Relaxed structures from a DFT study of a Si dangling bond (backed by three Si, a centre of the Pb family) near the interface of SiO2 on Si(110) (model 2)

They can include metastable forms and reference structures, such as a clean host or a free molecule. Learned potentials proposed many of the starting structures, and made any amorphous part.

A periodic cell (H3O73Si153, net moment 1 μB), relaxed in HSE06:
229
Lattice="10.8886 0 0 0 11.5491 0 0.126 0.4346 30.8014" pbc="T T T"
O 0.723 4.477 0.529
O 9.397 5.933 0.481
Si 4.146 6.391 0.456
O 9.528 10.403 0.514
O 5.796 0.258 0.84
O 5.595 7.044 0.789
H 0.565 7.713 0.842
O 7.462 8.913 1.18
Si 1.325 0.113 1.698
Si 2.692 2.074 1.657
Si 8.162 2.272 1.741
Si 8.441 10.109 1.708
Si 6.781 4.108 1.778
Si 8.359 5.875 1.779
Si 6.768 7.568 1.79
Si 1.489 4.09 1.919
Si 2.617 9.711 1.935
Si 6.944 0.324 2.008
Si 1.318 7.801 2.126
Si 2.786 5.988 2.25
Si 4.101 2.093 3.632
Si 0.03 0.177 3.684
Si 9.565 2.124 3.673
Si 5.471 4.033 3.748
Si 4.163 9.789 3.726
Si 5.505 0.195 3.842
Si 0.07 4.011 3.799
Si 9.543 5.884 3.808
Si 5.563 7.881 3.82
Si 9.554 9.796 3.77
Si 10.82 7.833 3.935
Si 4.204 5.979 4.035
Si 1.405 0.18 5.616
Si 2.784 2.092 5.62
Si 8.22 2.099 5.64
Si 1.424 4.008 5.722
Si 6.821 3.987 5.685
Si 8.165 5.914 5.701
Si 6.878 7.89 5.738
Si 2.779 9.801 5.652
Si 8.2 9.832 5.697
Si 6.835 0.196 5.76
Si 2.755 5.948 5.843
Si 1.405 7.877 5.754
Si 0.059 0.18 7.566
Si 4.106 2.09 7.593
Si 9.574 2.094 7.575
Si 0.046 4.015 7.63
Si 5.471 4.005 7.624
Si 9.567 5.936 7.6
Si 5.482 7.878 7.634
Si 10.918 7.877 7.643
Si 4.115 9.801 7.604
Si 9.576 9.814 7.607
Si 5.473 0.179 7.661
Si 4.132 5.944 7.718
Si 1.394 0.175 9.507
Si 2.752 2.1 9.532
Si 8.21 2.096 9.505
Si 6.844 4.012 9.542
Si 8.204 5.937 9.52
Si 6.852 7.872 9.54
Si 2.752 9.799 9.526
Si 8.208 9.803 9.531
Si 6.846 0.175 9.562
Si 1.394 4.022 9.567
Si 2.755 5.945 9.612
Si 1.394 7.87 9.55
Si 10.914 0.177 11.425
Si 9.56 2.107 11.431
Si 9.555 5.939 11.448
Si 4.121 9.797 11.446
Si 5.476 0.177 11.47
Si 4.12 2.1 11.462
Si 5.486 4.02 11.482
Si 10.931 4.019 11.498
Si 4.124 5.937 11.517
Si 5.476 7.869 11.451
Si 10.917 7.864 11.45
Si 9.56 9.794 11.457
Si 8.191 2.122 13.343
Si 1.415 7.844 13.339
Si 1.404 11.721 13.326
Si 6.843 0.195 13.379
Si 2.783 2.079 13.409
Si 1.409 3.999 13.437
Si 6.819 4.036 13.432
Si 2.771 5.921 13.444
Si 8.188 5.956 13.362
Si 6.806 7.876 13.379
Si 2.747 9.792 13.359
Si 8.169 9.801 13.364
Si 9.543 2.099 15.249
Si 10.941 7.877 15.224
Si 9.575 9.779 15.24
Si 10.916 11.723 15.22
Si 9.575 5.923 15.255
Si 5.408 7.89 15.283
Si 4.096 9.862 15.288
Si 5.53 11.695 15.323
Si 4.131 2.08 15.367
Si 5.464 4.013 15.397
Si 10.927 4.003 15.364
Si 4.068 5.937 15.421
Si 8.137 5.831 17.108
Si 6.827 7.786 17.133
Si 1.468 8.08 17.08
Si 1.295 0.344 17.187
Si 8.176 1.982 17.159
Si 8.373 9.584 17.248
Si 6.951 11.551 17.218
Si 2.731 2.186 17.285
Si 2.632 6.034 17.332
Si 2.805 9.988 17.264
Si 6.76 3.91 17.385
Si 1.296 4.077 17.392
O 0.107 0.609 18.321
O 9.514 9.296 18.44
Si 9.817 1.651 18.797
Si 10.902 8.476 18.813
Si 9.393 5.806 19.055
Si 5.481 7.774 19.062
Si 4.316 9.822 19.107
Si 5.585 11.808 19.109
O 10.592 6.93 19.195
Si 3.993 1.973 19.275
Si 10.653 3.787 19.258
Si 3.95 5.988 19.279
Si 5.293 4.027 19.366
O 0.868 9.198 20.003
O 9.191 0.978 20.16
O 6.609 7.597 20.245
O 6.577 0.608 20.385
Si 7.954 6.764 20.62
O 7.774 2.996 20.908
O 1.558 11.609 20.858
Si 7.863 1.381 20.99
Si 2.646 1.246 21.169
O 8.95 7.908 21.197
Si 6.698 4.14 21.31
Si 1.009 10.15 21.313
Si 0.691 3.727 21.419
O 1.439 5.157 21.405
Si 2.866 5.902 21.413
O 1.771 2.533 21.604
O 7.451 5.559 21.594
O 10.403 10.092 21.949
O 2.566 7.271 22.19
Si 9.128 9.133 22.227
O 3.858 4.999 22.313
O 7.771 10.012 22.267
O 3.604 0.778 22.392
O 2.096 9.708 22.439
O 7.915 1.028 22.553
O 10.592 3.656 22.736
O 6.037 3.794 22.767
Si 2.824 8.495 23.199
Si 7.366 11.231 23.256
O 4.449 8.556 23.416
Si 4.942 4.753 23.477
O 5.775 11.26 23.489
O 9.31 8.4 23.633
Si 4.422 0.564 23.778
O 5.565 6.171 23.925
H 4.809 1.846 24.341
Si 10.951 3.447 24.307
O 1.676 3.555 24.408
Si 5.355 7.681 24.457
O 8.186 11.105 24.63
O 4.251 4.019 24.746
O 2.21 8.331 24.706
O 6.814 8.332 24.671
O 10.544 1.977 24.857
Si 8.405 8.048 24.908
O 3.497 11.33 24.889
O 2.543 5.884 25.179
O 8.632 6.498 25.215
Si 2.763 4.307 25.319
O 10.265 4.515 25.318
Si 2.841 7.323 25.822
O 4.459 7.6 25.84
O 9.031 9.018 26.044
Si 8.677 10.59 26.073
Si 9.661 5.735 26.182
Si 10.253 1.575 26.403
Si 3.355 11.435 26.505
O 9.924 11.532 26.523
O 10.851 6.712 26.644
O 8.931 2.373 26.847
O 3.16 1.423 26.939
O 2.525 3.898 26.86
O 2.046 10.628 27.042
O 6.458 1.469 27.097
O 7.417 10.602 27.056
O 6.798 3.938 27.224
O 4.768 10.945 27.153
O 0.631 2.04 27.319
O 6.601 6.667 27.316
H 5.663 6.863 27.266
O 2.304 7.341 27.346
O 8.851 5.402 27.546
Si 2.166 2.502 27.596
Si 7.532 2.553 27.617
Si 6.223 11.503 27.589
Si 7.267 5.334 27.896
Si 0.764 7.281 27.918
O 0.457 8.829 28.258
Si 1.348 10.165 28.446
O 7.915 2.481 29.207
O 2.505 2.726 29.168
O 0.397 6.368 29.213
O 0.399 11.206 29.232
O 6.454 11.545 29.174
O 2.589 10.002 29.427
O 6.957 5.149 29.482
O 9.777 4.201 29.849
O 4.025 0.813 29.944
O 5.119 3.141 29.979
O 10.24 1.678 30.244
Si 3.692 2.379 30.241
Si 9.091 2.801 30.295
O 3.466 7.876 30.344
Si 5.365 11.54 30.331
O 4.517 5.515 30.359
Si 10.573 5.497 30.391
Si 5.812 4.54 30.462
O 4.989 9.994 30.513
Si 3.471 9.467 30.634
Si 10.818 11.786 30.672

A periodic cell (H3O73Si153, charge -1), relaxed in HSE06:
229
Lattice="10.8886 0 0 0 11.5491 0 0.126 0.4346 30.8014" pbc="T T T"
O 0.726 4.476 0.53
O 9.4 5.93 0.48
Si 4.152 6.39 0.456
O 9.532 10.4 0.513
O 5.806 0.258 0.833
O 5.6 7.045 0.789
H 0.573 7.711 0.843
O 7.469 8.91 1.182
Si 1.329 0.111 1.698
Si 2.696 2.073 1.655
Si 8.167 2.271 1.741
Si 8.447 10.107 1.71
Si 6.784 4.106 1.778
Si 8.364 5.872 1.78
Si 6.773 7.566 1.793
Si 1.493 4.089 1.92
Si 2.622 9.709 1.939
Si 6.949 0.323 2.006
Si 1.323 7.799 2.128
Si 2.793 5.986 2.25
Si 4.104 2.093 3.632
Si 0.036 0.177 3.685
Si 9.569 2.124 3.674
Si 4.168 9.788 3.729
Si 5.51 0.195 3.842
Si 0.075 4.01 3.801
Si 5.476 4.032 3.75
Si 9.546 5.883 3.809
Si 5.569 7.88 3.822
Si 9.559 9.795 3.771
Si 10.826 7.832 3.937
Si 4.208 5.978 4.036
Si 1.41 0.181 5.618
Si 2.789 2.092 5.622
Si 8.226 2.099 5.642
Si 1.429 4.008 5.724
Si 6.826 3.987 5.688
Si 8.171 5.915 5.703
Si 6.883 7.89 5.741
Si 2.785 9.801 5.657
Si 8.205 9.832 5.699
Si 6.839 0.196 5.761
Si 2.761 5.948 5.846
Si 1.41 7.877 5.757
Si 0.066 0.181 7.57
Si 4.11 2.091 7.596
Si 9.58 2.096 7.578
Si 0.052 4.016 7.633
Si 5.477 4.007 7.628
Si 9.573 5.938 7.603
Si 0.037 7.878 7.648
Si 5.488 7.88 7.638
Si 4.119 9.803 7.609
Si 9.581 9.816 7.61
Si 5.479 0.18 7.663
Si 4.137 5.945 7.722
Si 1.4 0.177 9.513
Si 2.759 2.102 9.536
Si 8.217 2.097 9.508
Si 6.85 4.014 9.546
Si 8.211 5.94 9.524
Si 6.857 7.875 9.545
Si 2.759 9.801 9.535
Si 8.215 9.804 9.534
Si 6.851 0.176 9.565
Si 1.399 4.024 9.571
Si 2.761 5.947 9.617
Si 1.4 7.873 9.557
Si 10.92 0.18 11.431
Si 9.565 2.109 11.436
Si 5.484 0.179 11.474
Si 4.128 2.102 11.466
Si 0.047 4.022 11.502
Si 5.495 4.023 11.488
Si 4.132 5.941 11.522
Si 9.56 5.944 11.453
Si 5.482 7.873 11.457
Si 10.924 7.868 11.459
Si 4.125 9.8 11.459
Si 9.565 9.796 11.461
Si 8.197 2.123 13.349
Si 1.425 7.85 13.348
Si 1.413 11.721 13.331
Si 6.845 0.198 13.386
Si 2.789 2.081 13.411
Si 1.42 4.003 13.437
Si 6.827 4.04 13.44
Si 2.78 5.927 13.45
Si 8.195 5.964 13.369
Si 6.806 7.881 13.39
Si 2.761 9.797 13.38
Si 8.174 9.804 13.367
Si 9.559 2.098 15.249
Si 0.073 7.886 15.24
Si 9.587 9.78 15.236
Si 10.932 11.719 15.228
Si 9.59 5.929 15.257
Si 5.408 7.905 15.294
Si 4.081 9.87 15.333
Si 5.532 11.691 15.33
Si 4.135 2.08 15.369
Si 5.461 4.017 15.399
Si 10.935 4.007 15.36
Si 4.071 5.947 15.431
Si 8.179 1.976 17.145
Si 8.128 5.84 17.089
Si 6.818 7.79 17.148
Si 1.495 8.117 17.096
Si 1.322 0.312 17.197
Si 8.363 9.587 17.228
Si 6.948 11.555 17.227
Si 2.727 2.181 17.282
Si 2.625 6.049 17.341
Si 6.766 3.908 17.38
Si 1.302 4.08 17.386
Si 2.884 9.99 17.372
O 0.116 0.608 18.314
O 9.504 9.298 18.421
Si 9.821 1.646 18.782
Si 10.89 8.482 18.807
Si 9.379 5.809 19.035
Si 5.449 7.884 19.06
Si 5.554 11.695 19.101
Si 4.013 1.928 19.249
Si 10.645 3.789 19.241
O 10.579 6.931 19.172
Si 5.269 4.019 19.343
Si 3.98 6.023 19.26
Si 4.146 9.823 19.427
O 0.811 9.201 20.024
O 9.179 0.972 20.136
O 6.591 7.622 20.237
O 6.562 0.581 20.365
Si 7.924 6.772 20.588
O 7.757 2.982 20.889
O 1.487 11.639 20.906
Si 7.84 1.364 20.954
Si 2.637 1.235 21.146
O 8.937 7.898 21.183
Si 6.682 4.133 21.273
Si 0.98 10.158 21.323
Si 0.708 3.739 21.39
O 1.439 5.178 21.378
Si 2.869 5.922 21.382
O 1.8 2.56 21.573
O 7.432 5.555 21.558
O 10.368 10.098 21.963
O 2.565 7.271 22.201
Si 9.107 9.12 22.214
O 3.841 5.005 22.301
O 7.742 9.986 22.278
O 3.578 0.788 22.398
O 7.911 1.014 22.524
O 2.036 9.711 22.48
O 10.615 3.668 22.721
O 6.029 3.796 22.743
Si 2.808 8.504 23.194
Si 7.353 11.23 23.237
Si 4.938 4.759 23.446
O 4.434 8.575 23.43
O 5.766 11.271 23.494
O 9.292 8.374 23.619
Si 4.407 0.569 23.766
O 5.563 6.179 23.897
H 4.788 1.847 24.345
Si 10.958 3.452 24.289
O 1.682 3.537 24.416
Si 5.345 7.682 24.441
O 8.173 11.116 24.618
O 4.26 4.036 24.734
O 2.212 8.328 24.716
O 6.802 8.328 24.684
O 10.535 1.986 24.843
Si 8.396 8.043 24.898
O 3.493 11.326 24.889
O 2.521 5.874 25.186
O 8.62 6.496 25.227
Si 2.772 4.302 25.31
O 10.273 4.52 25.309
Si 2.84 7.312 25.818
O 4.463 7.567 25.837
O 9.032 9.022 26.025
Si 8.678 10.593 26.049
Si 9.66 5.732 26.177
Si 10.255 1.578 26.386
Si 3.361 11.425 26.499
O 9.927 11.534 26.504
O 10.845 6.713 26.648
O 8.935 2.372 26.848
O 2.55 3.887 26.855
O 3.167 1.408 26.952
O 2.053 10.617 27.046
O 6.459 1.466 27.098
O 7.431 10.605 27.054
O 6.796 3.934 27.225
H 5.663 6.836 27.161
O 4.775 10.935 27.15
O 0.636 2.039 27.304
O 6.593 6.667 27.34
O 2.305 7.336 27.348
O 8.852 5.392 27.545
Si 2.172 2.496 27.587
Si 7.534 2.55 27.613
Si 6.229 11.496 27.582
Si 7.267 5.331 27.893
Si 0.767 7.277 27.916
O 0.46 8.824 28.265
Si 1.351 10.16 28.446
O 7.918 2.476 29.205
O 2.503 2.721 29.165
O 0.401 6.364 29.213
O 0.399 11.204 29.229
O 6.456 11.537 29.169
O 2.586 10.004 29.438
O 6.969 5.138 29.484
O 4.029 0.812 29.945
O 9.782 4.197 29.85
O 5.118 3.141 29.978
O 10.243 1.675 30.246
Si 3.691 2.378 30.236
Si 9.093 2.798 30.294
O 3.47 7.877 30.346
Si 5.37 11.539 30.326
O 4.525 5.516 30.358
Si 10.576 5.495 30.39
Si 5.817 4.538 30.46
O 4.991 9.994 30.517
Si 3.473 9.467 30.639
Si 10.822 11.783 30.67

A periodic cell (H8O146Si306), relaxed in HSE06:
460
Lattice="10.8886 11.5491 0 -10.8886 11.5491 0 0.126 0.4346 30.8014" pbc="T T T"
O 0.72 4.476 0.531
O -1.495 5.931 0.484
Si 4.144 6.39 0.459
O -1.361 10.401 0.515
O 9.528 10.401 0.515
O 0.72 16.025 0.531
O -1.495 17.48 0.484
Si 4.144 17.939 0.459
O -5.295 7.043 0.791
O 5.594 7.043 0.791
H 0.564 7.712 0.844
O -5.092 11.806 0.84
O 5.796 11.806 0.84
H 0.564 19.261 0.844
O -3.427 8.911 1.179
O 7.462 8.911 1.179
Si -2.449 10.107 1.708
Si 8.44 10.107 1.708
Si -9.564 11.661 1.699
Si 1.325 11.661 1.699
Si -8.197 13.622 1.659
Si 2.692 13.622 1.659
Si -2.726 13.819 1.743
Si 8.162 13.819 1.743
Si -2.531 5.874 1.783
Si -4.121 7.568 1.791
Si 6.767 7.568 1.791
Si -4.108 15.655 1.78
Si 6.781 15.655 1.78
Si -2.531 17.423 1.783
Si 1.488 4.089 1.92
Si -8.272 9.71 1.937
Si 2.616 9.71 1.937
Si 1.488 15.638 1.92
Si -3.945 11.871 2.008
Si 6.944 11.871 2.008
Si 1.317 7.801 2.128
Si 1.317 19.35 2.128
Si 2.785 5.987 2.252
Si 2.785 17.536 2.252
Si -6.788 13.642 3.633
Si 4.101 13.642 3.633
Si 0.03 0.175 3.685
Si -1.323 2.121 3.675
Si -6.726 9.789 3.728
Si 4.163 9.789 3.728
Si 0.03 11.724 3.685
Si -1.323 13.67 3.675
Si 0.07 4.009 3.8
Si -1.345 5.883 3.81
Si -5.325 7.881 3.82
Si 5.563 7.881 3.82
Si -1.335 9.794 3.77
Si -5.384 11.743 3.843
Si 5.505 11.743 3.843
Si -5.419 15.581 3.75
Si 0.07 15.558 3.8
Si 5.47 15.581 3.75
Si -1.345 17.432 3.81
Si -1.335 21.343 3.77
Si -0.068 7.832 3.936
Si -0.068 19.381 3.936
Si 4.204 5.979 4.035
Si 4.204 17.528 4.035
Si -9.483 11.729 5.617
Si 1.406 11.729 5.617
Si -8.105 13.641 5.621
Si -2.668 13.646 5.64
Si 2.784 13.641 5.621
Si 8.22 13.646 5.64
Si 1.426 4.008 5.722
Si -2.722 5.913 5.702
Si -4.009 7.889 5.738
Si 6.88 7.889 5.738
Si -8.108 9.801 5.655
Si -2.688 9.83 5.697
Si 2.78 9.801 5.655
Si 8.201 9.83 5.697
Si -4.066 15.535 5.685
Si 6.823 15.535 5.685
Si 1.426 15.557 5.722
Si -2.722 17.462 5.702
Si 2.756 5.948 5.843
Si 1.407 7.877 5.755
Si -4.053 11.743 5.759
Si 6.836 11.743 5.759
Si 2.756 17.497 5.843
Si 1.406 19.426 5.755
Si 0.062 0.179 7.567
Si -1.313 2.094 7.575
Si 0.047 4.014 7.631
Si -1.319 5.936 7.6
Si -5.405 7.877 7.633
Si 0.032 7.876 7.644
Si 5.483 7.877 7.633
Si -6.771 9.801 7.606
Si -1.31 9.814 7.606
Si 4.117 9.801 7.606
Si 0.062 11.728 7.567
Si -6.781 13.639 7.593
Si -1.313 13.643 7.575
Si 4.108 13.639 7.593
Si -5.416 15.554 7.624
Si 0.047 15.563 7.631
Si 5.473 15.554 7.624
Si -1.319 17.485 7.6
Si 0.032 19.425 7.644
Si -1.31 21.363 7.606
Si 4.134 5.943 7.717
Si -5.413 11.727 7.66
Si 5.475 11.727 7.66
Si 4.134 17.492 7.717
Si -2.681 5.937 9.52
Si -4.034 7.873 9.537
Si 6.855 7.873 9.537
Si -8.134 9.798 9.529
Si -2.677 9.802 9.53
Si 2.755 9.798 9.529
Si 8.211 9.802 9.53
Si -9.491 11.725 9.507
Si 1.398 11.725 9.507
Si -8.133 13.648 9.531
Si -2.676 13.645 9.506
Si 2.755 13.649 9.531
Si 8.213 13.645 9.506
Si -4.042 15.562 9.542
Si 6.847 15.562 9.542
Si -2.681 17.487 9.52
Si 1.397 4.022 9.566
Si 2.758 5.944 9.611
Si 1.397 7.87 9.551
Si -4.04 11.724 9.56
Si 6.849 11.724 9.56
Si 1.397 15.571 9.566
Si 2.758 17.493 9.611
Si 1.397 19.419 9.551
Si -1.324 2.107 11.431
Si -1.328 5.94 11.446
Si -5.409 7.868 11.447
Si 5.479 7.868 11.447
Si 0.029 11.726 11.424
Si 10.918 11.726 11.424
Si -1.324 13.656 11.431
Si -1.328 17.489 11.446
Si 0.046 4.019 11.496
Si 4.128 5.937 11.515
Si 0.032 7.864 11.451
Si -6.764 9.796 11.45
Si -1.324 9.794 11.454
Si 4.124 9.796 11.45
Si -5.409 11.725 11.467
Si 5.479 11.725 11.467
Si -6.764 13.649 11.461
Si 4.124 13.649 11.461
Si -5.399 15.569 11.482
Si 0.046 15.568 11.496
Si 5.49 15.569 11.482
Si 4.128 17.486 11.515
Si 0.032 19.414 11.451
Si -1.324 21.343 11.454
Si 1.419 7.845 13.341
Si -9.479 11.722 13.325
Si 1.41 11.722 13.325
Si -2.693 13.671 13.342
Si 8.196 13.671 13.342
Si 1.419 19.394 13.341
Si 1.414 4 13.435
Si 2.776 5.922 13.442
Si -2.694 5.955 13.361
Si -4.076 7.875 13.372
Si 6.813 7.875 13.372
Si -8.136 9.792 13.365
Si -2.714 9.801 13.36
Si 2.752 9.793 13.365
Si 8.174 9.801 13.36
Si -4.04 11.744 13.372
Si 6.848 11.744 13.372
Si -8.102 13.629 13.406
Si 2.787 13.629 13.406
Si 1.414 15.549 13.435
Si -4.064 15.585 13.432
Si 6.824 15.585 13.432
Si -2.694 17.504 13.361
Si 2.775 17.471 13.442
Si -1.339 2.1 15.247
Si 0.058 7.877 15.227
Si -1.306 9.78 15.235
Si 0.033 11.723 15.217
Si -1.339 13.649 15.247
Si 0.058 19.426 15.227
Si -1.306 21.329 15.235
Si 0.033 23.273 15.217
Si -1.308 5.921 15.255
Si -5.474 7.888 15.274
Si 5.415 7.888 15.274
Si -6.785 9.862 15.294
Si 4.104 9.862 15.294
Si -5.353 11.697 15.314
Si 5.536 11.697 15.314
Si -1.308 17.47 15.255
Si 0.045 4.004 15.363
Si 4.072 5.938 15.419
Si -6.753 13.631 15.363
Si 4.136 13.631 15.363
Si -5.42 15.562 15.397
Si 0.045 15.553 15.363
Si 5.468 15.562 15.397
Si 4.072 17.487 15.419
Si -2.746 5.828 17.106
Si -4.051 7.781 17.119
Si 6.837 7.781 17.119
Si 1.47 8.084 17.088
Si -2.746 17.377 17.106
Si 1.47 19.633 17.088
Si -2.514 9.586 17.236
Si 8.375 9.586 17.236
Si -3.93 11.558 17.206
Si 6.959 11.558 17.206
Si -9.586 11.895 17.183
Si 1.303 11.895 17.183
Si -2.704 13.533 17.157
Si 8.184 13.533 17.157
Si 2.636 6.037 17.332
Si -8.076 9.988 17.265
Si 2.813 9.988 17.265
Si -8.15 13.736 17.282
Si 2.739 13.736 17.282
Si 2.636 17.587 17.332
Si 1.303 4.078 17.39
Si -4.126 15.457 17.386
Si 6.763 15.457 17.386
Si 1.303 15.627 17.39
O 0.116 0.612 18.32
O 0.116 12.161 18.32
O -1.378 9.299 18.434
O -1.378 20.848 18.434
Si -1.063 1.654 18.796
Si 0.009 8.483 18.818
Si -1.063 13.203 18.796
Si 0.009 20.032 18.818
Si -5.388 7.766 19.04
Si 5.5 7.766 19.04
Si -1.49 5.805 19.053
Si -6.568 9.812 19.14
Si 4.321 9.812 19.14
Si -5.286 11.799 19.095
Si 5.602 11.799 19.095
Si -1.49 17.354 19.053
O -0.295 6.934 19.192
O -0.295 18.484 19.192
Si -0.227 3.789 19.255
Si 3.958 5.989 19.276
Si -6.89 13.508 19.273
Si 3.998 13.508 19.273
Si -0.227 15.339 19.255
Si 3.958 17.538 19.276
Si -5.595 15.569 19.369
Si 5.293 15.569 19.369
O 0.844 9.212 20.016
O 0.844 20.761 20.016
O -4.272 7.586 20.233
O 6.617 7.586 20.233
O -1.687 12.533 20.161
O 9.201 12.533 20.161
H -7.366 9.777 20.39
H 3.523 9.777 20.39
O -4.3 12.156 20.375
O 6.589 12.156 20.375
Si -2.928 6.758 20.619
Si -2.928 18.307 20.619
O -9.359 11.624 20.882
O 1.53 11.624 20.882
O -3.113 14.544 20.914
O 7.776 14.544 20.914
Si -3.019 12.929 20.988
Si 7.87 12.93 20.988
O -1.94 7.909 21.195
Si -8.251 12.798 21.172
Si 2.637 12.798 21.172
O -1.94 19.458 21.195
Si 0.979 10.163 21.329
Si -4.189 15.689 21.312
Si 6.699 15.689 21.312
Si 0.979 21.712 21.329
Si 0.697 3.739 21.417
O 1.436 5.175 21.402
Si 2.866 5.914 21.411
Si 0.697 15.288 21.417
O 1.436 16.724 21.402
Si 2.866 17.463 21.411
O 1.787 2.554 21.599
O -3.433 5.557 21.596
O 1.787 14.103 21.599
O -3.433 17.106 21.596
O -0.518 10.108 21.955
O -0.518 21.657 21.955
O 2.573 7.287 22.186
Si -1.782 9.132 22.229
O 2.573 18.836 22.186
Si -1.782 20.681 22.229
O 3.85 5.004 22.312
O -3.144 10.002 22.271
O 7.745 10.002 22.271
O 3.85 16.553 22.312
O -7.293 12.323 22.393
O 3.595 12.323 22.393
O 2.049 9.712 22.47
O -2.97 12.57 22.55
O 7.918 12.57 22.55
O 2.049 21.261 22.47
O -0.291 3.662 22.734
O -0.29 15.211 22.734
O -4.856 15.35 22.769
O 6.033 15.35 22.769
Si 2.805 8.503 23.21
Si 2.805 20.052 23.21
Si -3.531 11.231 23.257
Si 7.358 11.231 23.257
O -6.458 8.575 23.431
O 4.431 8.575 23.431
O -5.12 11.272 23.495
O 5.769 11.272 23.495
Si -5.952 16.311 23.475
Si 4.936 16.311 23.475
O -1.596 8.396 23.633
O -1.596 19.945 23.633
Si -6.478 12.118 23.781
Si 4.411 12.118 23.781
O -5.336 6.185 23.916
O 5.553 6.185 23.916
Si 0.062 3.45 24.306
H -6.1 13.404 24.342
H 4.788 13.404 24.342
Si 0.062 14.999 24.306
O 1.676 3.551 24.412
O 1.676 15.1 24.412
Si -5.547 7.691 24.461
Si 5.341 7.691 24.461
O -2.708 11.102 24.628
O 8.181 11.102 24.628
O -4.087 8.336 24.681
O 2.195 8.326 24.717
O 6.802 8.336 24.681
O -6.638 15.577 24.746
O 4.251 15.577 24.746
O 2.195 19.875 24.717
O -0.35 1.98 24.854
Si -2.495 8.048 24.912
O -7.399 11.33 24.892
O 3.49 11.33 24.892
O -0.35 13.53 24.854
Si -2.495 19.597 24.912
O 2.533 5.882 25.183
O -2.267 6.498 25.219
O 2.533 17.431 25.183
O -2.267 18.047 25.219
Si 2.762 4.306 25.322
O -0.625 4.519 25.315
Si 2.762 15.855 25.322
O -0.625 16.068 25.315
Si 2.832 7.319 25.829
O -6.439 7.597 25.845
O 4.449 7.597 25.845
Si 2.832 18.868 25.829
O -1.861 9.018 26.044
O -1.861 20.567 26.044
Si -2.214 10.59 26.071
Si 8.675 10.59 26.071
Si -1.233 5.735 26.182
Si -1.233 17.285 26.182
Si -0.639 1.577 26.401
Si -0.639 13.126 26.401
Si -7.537 11.432 26.508
Si 3.352 11.432 26.508
O -0.967 11.533 26.518
O 9.922 11.533 26.518
O -0.045 6.714 26.646
O -0.045 18.263 26.646
O -1.961 13.922 26.847
O 8.928 13.922 26.847
O 2.528 3.895 26.862
O -7.732 12.968 26.945
O 3.157 12.968 26.945
O 2.528 15.444 26.862
O -8.845 10.623 27.045
O 2.044 10.623 27.045
O -3.473 10.603 27.056
O 7.416 10.603 27.056
O -4.434 13.017 27.097
O 6.455 13.017 27.097
O -6.122 10.942 27.153
O 4.766 10.942 27.153
O -4.095 15.486 27.226
O 6.794 15.486 27.226
O 0.628 2.041 27.317
O -4.292 6.665 27.319
H -5.23 6.861 27.268
H 5.658 6.861 27.268
O 0.628 13.59 27.317
O -4.292 18.214 27.319
O 2.298 7.336 27.354
O 2.298 18.885 27.354
O -2.041 5.398 27.546
O -2.041 16.947 27.546
Si -4.669 11.502 27.589
Si 6.22 11.502 27.589
Si -8.725 14.049 27.598
Si 2.163 14.049 27.598
Si -3.36 14.101 27.618
Si 7.528 14.101 27.618
Si -3.625 5.332 27.898
Si 0.757 7.28 27.922
Si -3.625 16.881 27.898
Si 0.757 18.829 27.922
O 0.451 8.829 28.261
O 0.451 20.378 28.261
Si 1.345 10.163 28.448
Si 1.345 21.712 28.448
O 0.391 6.367 29.216
O 0.397 11.207 29.232
O -4.438 11.544 29.174
O 6.451 11.544 29.174
O -2.976 14.028 29.207
O 7.913 14.028 29.207
O -8.388 14.273 29.171
O 2.501 14.273 29.171
O 0.391 17.916 29.216
O 0.397 22.756 29.232
O -8.304 10 29.431
O 2.585 10 29.431
O -3.933 5.146 29.484
O -3.933 16.695 29.484
O -1.115 4.199 29.851
O -6.867 12.36 29.946
O 4.022 12.36 29.946
O -1.115 15.749 29.851
O -5.773 14.689 29.98
O 5.116 14.689 29.98
O -0.65 1.677 30.246
O -0.65 13.226 30.246
Si -7.2 13.927 30.242
Si 3.689 13.927 30.242
Si -1.8 2.799 30.297
O 3.466 7.875 30.345
Si -5.525 11.539 30.331
Si 5.364 11.539 30.331
Si -1.8 14.348 30.297
O 3.466 19.424 30.345
Si -0.32 5.495 30.394
O 4.515 5.513 30.364
Si -0.32 17.044 30.394
O 4.515 17.062 30.364
O -5.901 9.993 30.514
O 4.987 9.993 30.514
Si -5.079 16.087 30.465
Si 5.81 16.087 30.465
Si -7.419 9.466 30.636
Si 3.469 9.466 30.636
Si -0.072 11.786 30.673
Si 10.817 11.786 30.673
